Relaxed structures: Fm-3m Al(110) on R-3 Ba2BiSbO6(10-14)

9 cells of Al(110) on 2 of Ba2BiSbO6(10-14), with [1-1-4] along [20-2-1]; the film is strained by +1.7% and +1.2% in the plane and −0.9% along its normal. The learned potential PET-MAD placed the film on the substrate, for up to three pairs of terminations. DFT then relaxed up to 6 Å on each side of the interface, with the rest of the substrate held and the rest of the film rigid, and the same atoms of each slab alone.

The interface (Al81Ba24Bi12O72Sb12), relaxed in r2SCAN+rVV10:
201
Lattice="0 8.5422 0 -12.1319 0 0 0 0 43.2" pbc="T T F"
O -11.396 4.128 6.533
O -5.33 4.128 6.533
O -7.76 8.415 6.556
O -1.694 8.415 6.556
Bi -9.557 4.116 7.4
Bi -3.491 4.116 7.4
Ba -6.375 1.985 7.525
Ba -0.309 1.985 7.525
Ba -6.43 6.211 7.562
Ba -0.364 6.211 7.562
O -9.432 1.833 7.777
O -3.366 1.833 7.777
O -9.281 6.399 7.806
O -3.215 6.399 7.806
Sb -9.206 8.392 7.783
Sb -3.14 8.392 7.783
O -11.082 8.336 8.356
O -5.016 8.336 8.356
O -7.329 3.992 9.076
O -1.263 3.992 9.076
O -10.472 4.204 9.38
O -4.406 4.204 9.38
O -8.178 8.436 9.442
O -2.112 8.436 9.442
O -11.905 2.135 10.643
Ba -9.134 2.089 10.62
O -5.839 2.135 10.643
Ba -3.068 2.089 10.62
Sb -6.074 4.117 10.563
Sb -0.008 4.117 10.563
Ba -9.102 6.146 10.626
O -6.267 6.109 10.571
Ba -3.036 6.146 10.626
O -0.201 6.109 10.571
Bi -6.111 8.407 10.602
Bi -0.045 8.407 10.602
O -7.604 3.924 11.85
O -1.538 3.924 11.85
O -10.882 4.332 12.135
O -4.816 4.332 12.135
O -10.349 8.226 12.052
O -4.283 8.226 12.052
O -7.561 0.093 12.337
O -1.495 0.093 12.337
O -9.387 1.868 13.576
O -3.321 1.868 13.576
Ba -6.066 2.033 13.588
Ba 0 2.033 13.588
Bi -9.099 4.162 13.597
Bi -3.033 4.162 13.597
Ba -6.066 6.291 13.606
Ba 0 6.291 13.606
O -8.811 6.456 13.617
O -2.745 6.456 13.617
Sb -9.099 8.433 13.597
Sb -3.033 8.433 13.597
O -10.637 8.231 14.857
O -4.571 8.231 14.857
O -7.849 0.098 15.142
O -1.783 0.098 15.142
O -7.316 3.991 15.059
O -1.25 3.991 15.059
O -10.594 4.4 15.344
O -4.528 4.4 15.344
Ba -9.099 2.056 16.613
Ba -3.033 2.056 16.613
O -11.844 2.221 16.624
O -5.778 2.221 16.624
Sb -6.066 4.198 16.604
Sb 0 4.198 16.604
O -6.354 6.175 16.583
O -0.288 6.175 16.583
Ba -9.099 6.34 16.595
Ba -3.033 6.34 16.595
Bi -6.066 8.469 16.604
Bi 0 8.469 16.604
O -7.604 3.996 17.863
O -1.538 3.996 17.863
O -10.882 4.405 18.149
O -4.816 4.405 18.149
O -10.349 8.299 18.066
O -4.283 8.299 18.066
O -7.561 0.165 18.351
O -1.495 0.165 18.351
O -3.325 1.96 19.506
Bi -9.1 4.225 19.527
O -8.83 6.511 19.533
O -9.335 1.962 19.572
Bi -3.062 4.175 19.596
Ba -6.058 6.423 19.634
O -2.835 6.524 19.623
Ba -0.01 6.512 19.578
Sb -9.099 8.508 19.61
Sb -3.046 8.513 19.619
Ba -0.003 1.976 19.681
Ba -6.094 2.064 19.694
O -10.6 8.359 20.868
O -4.595 8.409 20.889
O -7.818 0.119 21.13
O -1.798 0.161 21.145
O -7.384 4.149 21.146
O -1.322 3.632 21.407
O -4.503 4.222 21.376
O -10.636 4.264 21.449
O -0.598 6.207 22.135
Ba -8.915 6.386 22.305
O -6.132 6.269 22.37
Ba -3.26 6.41 22.386
Ba -3.198 1.966 22.484
Ba -9.005 2.211 22.476
O -6.094 2.168 22.472
Sb -6.109 4.241 22.713
Sb -0.039 4.389 22.683
Bi -6.12 8.513 22.864
Bi -0.113 8.03 23.271
O -8.093 4.392 23.822
O -4.108 8.366 23.875
O -10.754 6.669 24.047
O -10.792 1.579 24.56
O -1.549 2.441 24.641
Al -0.023 2.243 25.535
Al -5.279 4.081 25.536
Al -8.145 4.845 25.514
Al -4.171 8.074 25.602
Al -7.006 0.311 25.726
Al -2.71 3.236 25.743
Al -10.81 6.075 25.692
Al -1.472 7.127 25.724
Al -9.572 1.143 25.807
Al -3.451 5.64 26.91
Al -6.15 6.426 26.869
Al -4.832 1.769 26.995
Al -7.509 2.684 27.03
Al -10.205 3.716 27.029
Al -0.721 4.729 27.013
Al -8.822 7.326 27.043
Al -2.17 0.783 27.167
Al -11.608 8.353 27.189
Al -0.106 2.244 28.385
Al -2.774 3.199 28.445
Al -5.43 4.127 28.419
Al -6.868 0.315 28.456
Al -9.565 1.29 28.491
Al -8.137 5.047 28.46
Al -10.853 6.023 28.503
Al -1.504 6.971 28.511
Al -4.213 7.906 28.472
Al -4.818 1.76 29.812
Al -7.502 2.701 29.822
Al -10.21 3.643 29.821
Al -0.773 4.583 29.809
Al -3.486 5.544 29.813
Al -6.173 6.49 29.809
Al -8.861 7.454 29.828
Al -2.134 0.815 29.86
Al -11.579 8.417 29.863
Al -6.845 0.334 31.237
Al -9.54 1.283 31.237
Al -0.105 2.232 31.237
Al -2.8 3.182 31.237
Al -5.497 4.131 31.237
Al -8.193 5.08 31.237
Al -10.888 6.029 31.237
Al -1.452 6.978 31.237
Al -4.149 7.927 31.237
Al -2.125 0.807 32.659
Al -4.821 1.756 32.659
Al -7.517 2.705 32.659
Al -10.213 3.654 32.659
Al -0.777 4.603 32.659
Al -3.473 5.552 32.659
Al -6.169 6.501 32.659
Al -8.865 7.451 32.659
Al -11.561 8.4 32.659
Al -6.841 0.333 34.01
Al -9.537 1.282 34.01
Al -0.101 2.231 34.01
Al -2.797 3.18 34.01
Al -5.493 4.129 34.01
Al -8.189 5.079 34.01
Al -10.885 6.028 34.01
Al -1.449 6.977 34.01
Al -4.145 7.926 34.01
Al -2.122 0.807 35.477
Al -4.818 1.756 35.477
Al -7.514 2.705 35.477
Al -10.21 3.654 35.477
Al -0.774 4.603 35.477
Al -3.47 5.553 35.477
Al -6.166 6.502 35.477
Al -8.862 7.451 35.477
Al -11.558 8.4 35.477
Al -6.84 0.331 36.758
Al -9.536 1.28 36.758
Al -0.1 2.229 36.758
Al -2.796 3.178 36.758
Al -5.492 4.127 36.758
Al -8.188 5.076 36.758
Al -10.883 6.025 36.758
Al -1.448 6.974 36.758
Al -4.144 7.924 36.758

The strained slab of Fm-3m Al(110) alone (Al81), relaxed in r2SCAN+rVV10:
81
Lattice="0 8.5422 0 -12.1319 0 0 0 0 25.6" pbc="T T F"
Al -6.845 0.309 7.216
Al -9.541 1.258 7.216
Al -0.105 2.207 7.216
Al -2.801 3.156 7.216
Al -5.497 4.105 7.216
Al -8.193 5.054 7.216
Al -10.889 6.003 7.216
Al -1.453 6.952 7.216
Al -4.149 7.902 7.216
Al -2.127 0.783 8.561
Al -4.823 1.732 8.561
Al -7.519 2.681 8.561
Al -10.215 3.631 8.561
Al -0.779 4.58 8.561
Al -3.475 5.529 8.561
Al -6.171 6.478 8.561
Al -8.867 7.427 8.56
Al -11.563 8.376 8.56
Al -6.846 0.309 9.993
Al -9.542 1.258 9.993
Al -0.106 2.207 9.993
Al -2.802 3.156 9.993
Al -5.498 4.105 9.993
Al -8.194 5.054 9.993
Al -10.89 6.004 9.993
Al -1.454 6.953 9.993
Al -4.15 7.902 9.993
Al -2.128 0.784 11.355
Al -4.824 1.733 11.355
Al -7.52 2.682 11.355
Al -10.216 3.631 11.355
Al -0.78 4.58 11.355
Al -3.476 5.529 11.355
Al -6.172 6.479 11.355
Al -8.868 7.428 11.355
Al -11.564 8.377 11.355
Al -6.848 0.31 12.794
Al -9.544 1.259 12.794
Al -0.108 2.208 12.794
Al -2.804 3.157 12.794
Al -5.5 4.106 12.794
Al -8.196 5.056 12.794
Al -10.892 6.005 12.794
Al -1.456 6.954 12.794
Al -4.152 7.903 12.794
Al -2.128 0.782 14.216
Al -4.824 1.731 14.216
Al -7.52 2.681 14.216
Al -10.216 3.63 14.216
Al -0.78 4.579 14.216
Al -3.476 5.528 14.216
Al -6.172 6.477 14.216
Al -8.868 7.426 14.216
Al -11.564 8.375 14.216
Al -6.844 0.308 15.567
Al -9.54 1.258 15.567
Al -0.104 2.207 15.567
Al -2.8 3.156 15.567
Al -5.496 4.105 15.567
Al -8.192 5.054 15.567
Al -10.888 6.003 15.567
Al -1.452 6.952 15.567
Al -4.148 7.902 15.567
Al -2.125 0.782 17.034
Al -4.821 1.732 17.034
Al -7.517 2.681 17.034
Al -10.213 3.63 17.034
Al -0.777 4.579 17.034
Al -3.473 5.528 17.034
Al -6.169 6.477 17.034
Al -8.865 7.426 17.034
Al -11.561 8.376 17.034
Al -6.843 0.306 18.316
Al -9.539 1.255 18.316
Al -0.103 2.204 18.316
Al -2.799 3.154 18.316
Al -5.495 4.103 18.316
Al -8.191 5.052 18.316
Al -10.887 6.001 18.316
Al -1.451 6.95 18.316
Al -4.147 7.899 18.316

The interface (Al81Ba24Bi12O72Sb12), relaxed in r2SCAN+rVV10:
201
Lattice="0 8.5422 0 -12.1319 0 0 0 0 44.8" pbc="T T F"
O -6.736 4.119 7.258
O -0.67 4.119 7.258
O -10.437 8.339 7.301
O -4.371 8.339 7.301
Bi -8.584 4.129 8.1
Bi -2.518 4.129 8.1
Ba -11.736 2.036 8.341
Ba -5.67 2.036 8.341
Ba -11.808 6.267 8.343
Ba -5.742 6.267 8.343
O -8.939 1.845 8.532
O -2.873 1.845 8.532
O -8.7 6.407 8.523
O -2.634 6.407 8.523
Sb -8.976 8.389 8.516
Sb -2.91 8.389 8.516
O -7.116 8.485 9.133
O -1.05 8.485 9.133
O -7.619 4.008 10.018
O -1.553 4.008 10.018
O -10.742 4.275 10.025
O -4.676 4.275 10.025
O -10.033 8.314 10.152
O -3.967 8.314 10.152
Ba -9.091 2.074 11.371
Ba -3.025 2.074 11.371
O -11.905 2.156 11.391
O -5.839 2.156 11.391
Sb -6.085 4.146 11.369
Sb -0.019 4.146 11.369
Ba -9.085 6.1 11.373
O -6.31 6.135 11.41
Ba -3.019 6.1 11.373
O -0.244 6.135 11.41
Bi -12.043 8.407 11.4
Bi -5.977 8.407 11.4
O -7.604 3.924 12.653
O -1.538 3.924 12.653
O -10.882 4.332 12.939
O -4.816 4.332 12.939
O -10.349 8.226 12.856
O -4.283 8.226 12.856
O -7.561 0.093 13.141
O -1.495 0.093 13.141
O -9.387 1.868 14.38
O -3.321 1.868 14.38
Ba -6.066 2.033 14.391
Ba 0 2.033 14.391
Bi -9.099 4.162 14.401
Bi -3.033 4.162 14.401
Ba -6.066 6.291 14.41
Ba 0 6.291 14.41
O -8.811 6.456 14.421
O -2.745 6.456 14.421
Sb -9.099 8.433 14.401
Sb -3.033 8.433 14.401
O -10.637 8.231 15.66
O -4.571 8.231 15.66
O -7.849 0.098 15.946
O -1.783 0.098 15.946
O -7.316 3.991 15.863
O -1.25 3.991 15.863
O -10.594 4.4 16.148
O -4.528 4.4 16.148
Ba -9.099 2.056 17.417
Ba -3.033 2.056 17.417
O -11.844 2.221 17.428
O -5.778 2.221 17.428
Sb -6.066 4.198 17.408
Sb 0 4.198 17.408
O -6.354 6.175 17.387
O -0.288 6.175 17.387
Ba -9.099 6.34 17.398
Ba -3.033 6.34 17.398
Bi -6.066 8.469 17.408
Bi 0 8.469 17.408
O -7.604 3.996 18.667
O -1.538 3.996 18.667
O -10.349 8.299 18.87
O -4.283 8.299 18.87
O -10.882 4.405 18.953
O -4.816 4.405 18.953
O -7.561 0.165 19.155
O -1.495 0.165 19.155
Bi -9.123 4.229 20.346
O -9.375 1.939 20.352
O -3.252 1.922 20.428
Bi -3.07 4.222 20.396
O -8.82 6.518 20.378
O -2.745 6.501 20.402
Sb -9.081 8.503 20.393
Sb -2.999 8.481 20.417
Ba -6.069 2.055 20.464
Ba -0.043 2.073 20.468
Ba -12.127 6.435 20.469
Ba -6.049 6.455 20.485
O -10.528 8.341 21.746
O -4.407 8.299 21.777
O -7.745 0.136 21.901
O -1.588 0.127 21.899
O -7.587 3.956 22.039
O -1.578 4.068 22.198
O -10.675 4.413 22.166
O -4.631 4.383 22.163
O -5.74 2.107 23.11
O -6.413 6.256 23.14
O -0.384 6.311 23.131
Ba -9.261 2.05 23.156
O -12.019 2.155 23.156
Ba -9.058 6.484 23.178
Ba -3.067 2.027 23.295
Ba -3.11 6.373 23.312
Sb -6.176 4.202 23.415
Sb -0.05 4.236 23.469
Bi -0.135 8.457 23.608
Bi -6.104 0.039 23.672
O -2.058 8.459 24.707
O -7.895 0.558 24.804
O -4.384 5.014 25.483
O -9.952 6.518 25.634
Al -5.976 5.19 26.342
Al -7.589 1.16 26.426
Al -1.921 8.138 26.43
Al -0.66 3.378 26.51
Al -4.759 0.43 26.585
Al -10.196 2.381 26.639
Al -3.221 4.237 26.571
Al -8.576 6.045 26.647
Al -11.332 7.159 26.566
Al -8.052 3.662 27.779
Al -1.292 5.764 27.801
Al -0.014 0.957 27.889
Al -2.73 1.875 27.859
Al -5.435 2.775 27.87
Al -3.958 6.726 27.948
Al -6.685 7.537 27.899
Al -10.789 4.684 28.028
Al -9.449 0.028 28.083
Al -6.042 5.189 29.234
Al -4.722 0.486 29.333
Al -0.735 3.316 29.321
Al -3.37 4.271 29.288
Al -8.727 6.125 29.325
Al -11.435 7.104 29.335
Al -1.975 8.078 29.328
Al -7.41 1.402 29.351
Al -10.113 2.369 29.367
Al -0.015 0.953 30.706
Al -2.722 1.902 30.684
Al -5.389 2.863 30.685
Al -8.069 3.79 30.662
Al -10.793 4.742 30.725
Al -1.364 5.685 30.664
Al -4.051 6.638 30.702
Al -6.742 7.576 30.681
Al -9.439 8.522 30.751
Al -4.732 0.472 32.115
Al -7.428 1.422 32.115
Al -10.124 2.371 32.115
Al -0.688 3.32 32.115
Al -3.384 4.269 32.115
Al -6.08 5.218 32.115
Al -8.776 6.167 32.115
Al -11.472 7.116 32.115
Al -2.036 8.066 32.115
Al -0.012 0.945 33.537
Al -2.708 1.894 33.537
Al -5.404 2.843 33.537
Al -8.1 3.792 33.537
Al -10.796 4.741 33.537
Al -1.36 5.691 33.537
Al -4.056 6.64 33.537
Al -6.752 7.589 33.537
Al -9.448 8.538 33.537
Al -4.729 0.471 34.888
Al -7.425 1.42 34.888
Al -10.121 2.369 34.888
Al -0.685 3.319 34.888
Al -3.381 4.268 34.888
Al -6.077 5.217 34.888
Al -8.773 6.166 34.888
Al -11.469 7.115 34.888
Al -2.033 8.064 34.888
Al -0.009 0.945 36.355
Al -2.705 1.894 36.355
Al -5.401 2.844 36.355
Al -8.097 3.793 36.355
Al -10.793 4.742 36.355
Al -1.357 5.691 36.355
Al -4.053 6.64 36.355
Al -6.749 7.589 36.355
Al -9.445 8.538 36.355
Al -4.727 0.469 37.636
Al -7.423 1.418 37.636
Al -10.119 2.367 37.636
Al -0.683 3.316 37.636
Al -3.379 4.265 37.636
Al -6.075 5.215 37.636
Al -8.771 6.164 37.636
Al -11.467 7.113 37.636
Al -2.031 8.062 37.636
